Relaxed surfaces of Ba2NbMgO6 (Fm-3m)

Miller indices refer to the conventional cell with roughly a = 8.1 Å. A slab's termination, or an adsorbate's site, needn't be the most stable one. Unless it was free, the lattice is the bulk crystal's, which may come from another functional.

A (311) slab (10 Ba, 5 Mg, 5 Nb and 30 O atoms, net moment 2.8 μB), relaxed in r2SCAN with the first 16 atoms held:
50
Lattice="5.7967 0 0 -2.8984 9.6128 0 0 0 28.1414" pbc="T T F"
Mg 2.898 7.865 12.208
O 0 4.394 12.775
Ba 2.898 4.369 12.826
O -1.409 9.212 12.843
O 1.409 9.212 12.843
Nb 2.898 0.874 13.444
O 1.49 2.148 14.045
O 4.307 2.148 14.045
Ba 0 6.991 14.062
O 2.898 6.967 14.114
Mg 0 3.496 14.68
O 2.898 0.024 15.246
Ba 0 0 15.298
O 1.49 4.843 15.315
O 4.307 4.843 15.315
Nb 2.898 6.117 15.916
O 2.902 9.501 6.606
O 2.961 8.324 7.311
Nb -0.014 0.359 8.622
O 1.457 1.329 9.032
O 4.276 1.282 9.023
Ba 2.901 6.096 9.257
O 0.301 6.372 9.37
Mg 2.882 2.591 9.891
O 2.905 8.756 10.071
O 4.363 4.017 10.216
O 1.466 3.998 10.374
Ba -0.032 8.749 10.537
Nb -0.041 5.103 10.962
O 1.38 6.583 11.45
O -1.456 6.486 11.494
O 2.917 1.716 11.639
Ba 0.005 1.765 11.78
Ba 2.906 2.505 16.389
O 1.498 7.363 16.537
O -1.485 7.368 16.563
O -0.074 2.596 16.729
Mg -0.004 8.732 17.08
Ba 0.009 5.246 17.587
O 1.417 0.514 17.824
O 4.332 0.406 17.856
O 2.908 5.362 17.884
Nb 0.024 1.743 18.56
Ba 2.937 7.973 18.801
O 0.183 7.981 19.096
O 4.332 2.9 19.231
O 1.346 3.012 19.232
Mg 2.885 4.038 19.181
O -0.006 0.63 20.141
Ba 2.916 0.77 20.103

A (311) slab (10 Ba, 5 Mg, 5 Nb and 30 O atoms, net moment 4.9 μB), relaxed in r2SCAN with the first 20 atoms held:
50
Lattice="5.7967 0 0 -2.8984 9.6128 0 0 0 27.5924" pbc="T T F"
Nb 0 0 11.608
O 1.409 1.274 12.208
O 4.388 1.274 12.208
Ba 2.898 6.117 12.226
O 0 6.093 12.277
Mg 2.898 2.622 12.843
O 2.898 8.763 13.41
O 1.409 3.969 13.479
O 4.388 3.969 13.479
Ba 0 8.739 13.461
Nb 0 5.243 14.079
Ba 0 1.748 14.697
O 2.898 1.723 14.749
O -1.409 6.518 14.68
O 1.409 6.518 14.68
Mg 2.898 7.865 15.315
O 0 4.394 15.881
Ba 2.898 4.369 15.933
O -1.409 9.212 15.95
O 1.409 9.212 15.95
Mg 0 2.212 8.331
O 1.591 3.133 8.449
O 4.206 3.133 8.449
O 0 8.141 8.532
Ba 2.898 7.803 8.735
Nb 2.898 4.278 9.296
O 0 0.8 9.622
O -1.557 5.674 9.613
O 1.557 5.674 9.613
Ba 2.898 0.855 9.884
Mg 0 6.936 10.327
O -1.501 8.356 10.934
O 1.501 8.356 10.934
O 2.898 3.509 10.98
Ba 0 3.57 11.17
Nb 2.898 0.821 16.465
O 2.898 6.913 17.128
O 1.491 2.196 17.155
O 4.306 2.196 17.155
Ba 0 7.009 17.257
Mg 0 3.561 17.831
O 2.898 0.255 18.366
Ba 2.898 9.556 18.461
O 1.51 4.796 18.563
O 4.287 4.796 18.563
Nb 2.898 6.127 18.815
O 0 2.334 19.542
Ba 2.898 2.636 19.456
O -1.752 7.414 19.683
O 1.752 7.414 19.683

A (210) slab (12 Ba, 6 Mg, 6 Nb and 36 O atoms, net moment 5.9 μB), relaxed in r2SCAN:
60
Lattice="8.1978 0 0 -4.0989 9.1654 0 0 0 26.7985" pbc="T T F"
O 0.652 6.02 7.207
Ba 2.013 8.253 8.072
O -1.989 5.33 8.633
O 2.193 5.435 8.757
O 4.464 0.949 8.892
Nb -0.132 5.659 8.866
O -0.085 1.061 8.952
Mg 4.246 5.641 9.064
O 4.073 7.444 9.699
Ba 2.155 2.687 9.759
O 0.006 7.247 9.77
Ba 6.191 2.727 9.891
O 0.12 4.38 10.277
Nb 0.119 0.044 10.524
O 4.123 4.529 10.641
O 2.051 9.164 10.589
O 2.012 0.065 10.705
Mg -0.026 9.161 10.711
O -0.015 1.758 11.61
O 4.101 1.898 11.619
Ba 2.072 6.434 11.626
Ba -2.087 6.486 11.698
O 2.116 3.689 12.422
O 4.04 8.268 12.401
Mg 0.034 3.635 12.487
Nb 4.095 3.654 12.495
O 6.113 3.719 12.454
O -0.012 8.182 12.542
Ba 2.04 0.946 13.438
Ba 6.158 0.887 13.36
O 0.012 5.526 13.399
O 4.087 5.472 13.4
O 4.111 2.817 14.257
O -2.014 7.28 14.345
Nb 0.004 7.345 14.303
Mg 4.065 7.364 14.311
O 0.059 2.731 14.397
O 1.983 7.309 14.376
Ba -2.012 4.512 15.1
O 0.015 0.075 15.189
Ba 2.027 4.564 15.173
O -0.002 9.101 15.18
Mg 4.125 1.837 16.088
O 6.185 1.768 16.094
O 2.047 1.835 16.21
O -0.024 6.469 16.157
Nb -0.119 1.789 16.274
O 3.979 6.618 16.522
Ba -2.092 8.271 16.908
O 4.093 3.751 17.029
Ba 1.944 8.312 17.039
O 0.026 3.555 17.1
Mg -0.147 5.357 17.734
O 0.085 0.772 17.847
O 3.733 0.884 17.906
Nb 4.231 5.34 17.932
O 1.906 5.564 18.042
O -2.11 5.668 18.165
Ba 2.086 2.746 18.727
O 3.447 4.979 19.592

A (100) slab (6 Ba, 3 Mg, 3 Nb and 18 O atoms, net moment 3 μB), relaxed in r2SCAN with the first 10 atoms held:
30
Lattice="5.7967 0 0 0 5.7967 0 0 0 26.1044" pbc="T T F"
Mg 0 0 11.999
O 1.49 1.49 11.999
O 4.307 1.49 11.999
Nb 2.898 2.898 11.999
O 1.49 4.307 11.999
O 4.307 4.307 11.999
Ba 2.898 0 14.048
Ba 0 2.898 14.048
O 2.898 2.898 13.991
O 0 0 14.105
O 1.384 1.384 7.845
O 4.413 1.384 7.845
O 1.384 4.413 7.845
O 4.413 4.413 7.845
Mg 2.898 2.898 7.947
Nb 0 0 8.039
O 0 0 9.895
Ba 2.898 0 9.978
Ba 0 2.898 9.978
O 2.898 2.898 9.99
Nb 0 0 16.103
O 1.413 1.413 16.135
O 4.384 1.413 16.135
Mg 2.898 2.898 16.068
O 1.413 4.384 16.135
O 4.384 4.384 16.135
Ba 2.898 0 17.963
Ba 0 2.898 17.963
O 0 0 18.1
O 2.898 2.898 18.2

A (211) slab (14 Ba, 7 Mg, 7 Nb and 42 O atoms, net moment 6.9 μB), relaxed in r2SCAN:
70
Lattice="5.7967 0 0 0 14.199 0 0 0 27.5602" pbc="T T F"
O 2.925 8.435 7.557
O 3.517 1.145 7.808
Ba 2.994 6 8.681
Ba 3.013 13.038 8.815
O 5.71 6.149 8.93
Mg 2.987 2.532 9.032
Nb 3.019 9.474 9.026
O 0.368 13.237 8.988
O 4.457 10.622 9.32
O 1.441 3.617 9.465
O 1.544 10.489 9.506
O 4.384 3.736 9.572
Nb 0.1 4.807 10.206
O 2.93 1.137 10.382
Ba 0.013 1.221 10.406
O 3.119 8.163 10.365
Mg 0.069 11.763 10.39
Ba 0.129 8.241 10.626
O 1.567 5.864 11.134
O 4.282 13.02 11.243
O 1.509 13.052 11.19
O 4.56 5.764 11.445
O 0.011 3.648 12.046
Nb 2.937 0.032 12.082
Ba 2.929 3.61 12.149
O 0.043 10.578 12.119
Mg 2.964 7.027 12.171
Ba 2.951 10.714 12.246
O 1.483 1.212 12.807
O 4.323 1.165 12.864
O 1.479 8.306 12.962
O 4.448 8.285 12.987
Ba 0.059 13.024 13.706
O 2.862 13.086 13.675
Mg 0.006 2.367 13.78
Nb 0.049 9.466 13.78
O 2.862 5.846 13.885
Ba 0.059 5.908 13.855
O 1.479 10.626 14.599
O 4.448 10.647 14.573
O 4.323 3.568 14.697
O 1.483 3.521 14.753
Ba 2.951 8.218 15.315
Ba 2.929 1.123 15.411
O 0.043 8.354 15.442
Mg 2.964 11.905 15.39
O 0.011 1.085 15.514
Nb 2.937 4.701 15.478
O 4.56 13.168 16.116
O 4.282 5.912 16.318
O 1.509 5.88 16.371
O 1.567 13.068 16.426
Ba 0.129 10.691 16.934
Ba 0.013 3.512 17.154
O 2.93 3.596 17.179
Mg 0.069 7.169 17.17
O 3.119 10.769 17.196
Nb 0.1 14.125 17.354
O 4.384 0.997 17.988
O 1.441 1.116 18.096
O 1.544 8.443 18.055
O 4.457 8.31 18.24
Mg 2.987 2.201 18.528
Nb 3.019 9.458 18.534
O 0.368 5.695 18.572
O 5.71 12.783 18.631
Ba 3.013 5.894 18.745
Ba 2.994 12.932 18.879
O 3.517 3.588 19.752
O 2.925 10.497 20.003

A (100) slab (12 Ba, 6 Mg, 6 Nb and 36 O atoms, net moment 5.8 μB), relaxed in r2SCAN:
60
Lattice="5.7967 0 0 0 11.5934 0 0 0 28.211" pbc="T T F"
O 2.898 8.795 7.935
Ba 0 8.48 8.003
O 0 10.97 8.11
Ba 2.898 11.414 8.128
O 1.643 1.451 9.81
O 4.154 1.451 9.81
O 1.417 7.172 9.832
O 4.379 7.172 9.832
Nb 2.898 8.349 9.798
O 1.461 10.057 9.93
O 4.335 10.057 9.93
Mg 0 0.033 10.032
O 1.472 4.229 10.02
O 4.325 4.229 10.02
Nb 2.898 3.022 10.204
Mg 0 5.642 10.182
O 2.898 8.711 11.766
O 2.898 2.862 12.039
O 0 0.043 12.068
Ba 0 2.894 12.148
O 0 5.818 12.148
Ba 0 8.681 12.063
Ba 2.898 11.518 12.085
Ba 2.898 5.824 12.183
O 1.412 1.402 14.108
O 4.384 1.402 14.108
Mg 2.898 2.898 14.105
O 1.412 4.395 14.103
O 4.384 4.395 14.103
Nb 0 5.805 14.141
O 1.425 7.226 14.136
O 4.372 7.226 14.136
Mg 2.898 8.695 14.105
O 1.425 10.164 14.075
O 4.372 10.164 14.075
Nb 0 11.585 14.07
Ba 2.898 11.567 16.028
Ba 0 2.903 16.063
O 0 5.754 16.143
Ba 2.898 5.872 16.126
Ba 0 8.709 16.148
O 0 11.572 16.063
O 2.898 2.935 16.172
O 2.898 8.679 16.445
Mg 0 0.155 18.029
Nb 2.898 2.774 18.007
O 1.472 1.568 18.191
O 4.325 1.568 18.191
Mg 0 5.764 18.179
O 1.461 7.333 18.281
O 4.335 7.333 18.281
O 1.643 4.346 18.401
O 4.154 4.346 18.401
Nb 2.898 9.042 18.413
O 1.417 10.218 18.379
O 4.379 10.218 18.379
Ba 2.898 5.976 20.083
O 0 6.42 20.101
Ba 0 8.91 20.208
O 2.898 8.595 20.276
